Relaxed crystal structures

YMnAl (Amm2), relaxed in r2SCAN:
{"group": "Amm2", "cell": {"a": 9.083, "b": 5.581, "c": 9.505}, "sites": [["Y", "4c", 0.1811, 0, 0], ["Y", "4c", 0.3112, 0, 0.3325], ["Mn", "2a", 0, 0, 0.4999], ["Mn", "2b", 0.5, 0, 0.8335], ["Mn", "4d", 0, 0.2457, 0.249], ["Al", "4c", 0.2468, 0, 0.669], ["Al", "4e", 0.5, 0.2462, 0.0796]]}

MnRuAl (P3m1), relaxed in r2SCAN:
{"group": "P3m1", "cell": {"a": 4.223, "c": 5.217}, "sites": [["Mn", "1a", 0, 0, 0], ["Mn", "1b", "1/3", "2/3", 0.1728], ["Ru", "1c", "2/3", "1/3", 0.3187], ["Al", "1a", 0, 0, 0.4967], ["Ru", "1b", "1/3", "2/3", 0.6727], ["Al", "1c", "2/3", "1/3", 0.816]]}

MnRuAl (P3m1), relaxed in PBE:
{"group": "P3m1", "cell": {"a": 4.204, "c": 5.222}, "sites": [["Mn", "1a", 0, 0, 0], ["Mn", "1b", "1/3", "2/3", 0.1618], ["Ru", "1c", "2/3", "1/3", 0.3133], ["Al", "1a", 0, 0, 0.494], ["Ru", "1b", "1/3", "2/3", 0.6669], ["Al", "1c", "2/3", "1/3", 0.8187]]}

MnOsAl (P3m1), relaxed in r2SCAN:
{"group": "P3m1", "cell": {"a": 4.232, "c": 5.237}, "sites": [["Mn", "1a", 0, 0, 0], ["Mn", "1b", "1/3", "2/3", 0.1784], ["Os", "1c", "2/3", "1/3", 0.3229], ["Al", "1a", 0, 0, 0.4984], ["Os", "1b", "1/3", "2/3", 0.6851], ["Al", "1c", "2/3", "1/3", 0.8261]]}

MnFeAl (P3m1), relaxed in r2SCAN:
{"group": "P3m1", "cell": {"a": 4.192, "c": 5.22}, "sites": [["Mn", "1a", 0, 0, -0.3277], ["Mn", "1b", "1/3", "2/3", 0], ["Fe", "1c", "2/3", "1/3", 0.3305], ["Al", "1a", 0, 0, 0.1904], ["Fe", "1b", "1/3", "2/3", 0.4935], ["Al", "1c", "2/3", "1/3", 0.8162]]}

MnRuAl (Cmmm), relaxed in r2SCAN:
{"group": "Cmmm", "cell": {"a": 4.104, "b": 12.801, "c": 3.074}, "sites": [["Mn", "2a", 0, 0, 0], ["Mn", "2c", 0.5, 0, 0.5], ["Ru", "4i", 0, 0.3399, 0], ["Al", "4j", 0, 0.1739, 0.5]]}

MnOsAl (P-1), relaxed in r2SCAN:
{"group": "P-1", "cell": {"a": 5.144, "b": 5.157, "c": 6.752, "alpha": 75.7, "beta": 75.74, "gamma": 73.1}, "sites": [["Mn", "2i", 0.2294, 0.242, 0.5], ["Mn", "2i", 0.2693, 0.7495, 0.4998], ["Os", "2i", 0.0792, 0.5799, 0.1809], ["Os", "2i", 0.4199, 0.9207, 0.8193], ["Al", "2i", 0.0872, 0.0868, 0.1521], ["Al", "2i", 0.4127, 0.4125, 0.8504]]}

MnRuAl (P4mm), relaxed in r2SCAN:
{"group": "P4mm", "cell": {"a": 3.074, "c": 8.665}, "sites": [["Mn", "1a", 0, 0, 0], ["Mn", "1b", 0.5, 0.5, 0.1588], ["Ru", "1a", 0, 0, 0.3236], ["Al", "1b", 0.5, 0.5, 0.4918], ["Ru", "1a", 0, 0, 0.6689], ["Al", "1b", 0.5, 0.5, 0.8133]]}

ThMnAl (Amm2), relaxed in r2SCAN:
{"group": "Amm2", "cell": {"a": 9.138, "b": 5.695, "c": 9.668}, "sites": [["Th", "4c", 0.1812, 0, 0], ["Th", "4c", 0.3146, 0, 0.3292], ["Mn", "2a", 0, 0, 0.5027], ["Mn", "2b", 0.5, 0, 0.831], ["Mn", "4d", 0, 0.2475, 0.2523], ["Al", "4c", 0.2463, 0, 0.6671], ["Al", "4e", 0.5, 0.2454, 0.0764]]}

MnRuAl (Cmmm), relaxed in PBE:
{"group": "Cmmm", "cell": {"a": 4.086, "b": 12.828, "c": 3.059}, "sites": [["Mn", "2a", 0, 0, 0], ["Mn", "2c", 0.5, 0, 0.5], ["Ru", "4i", 0, 0.3399, 0], ["Al", "4j", 0, 0.1711, 0.5]]}
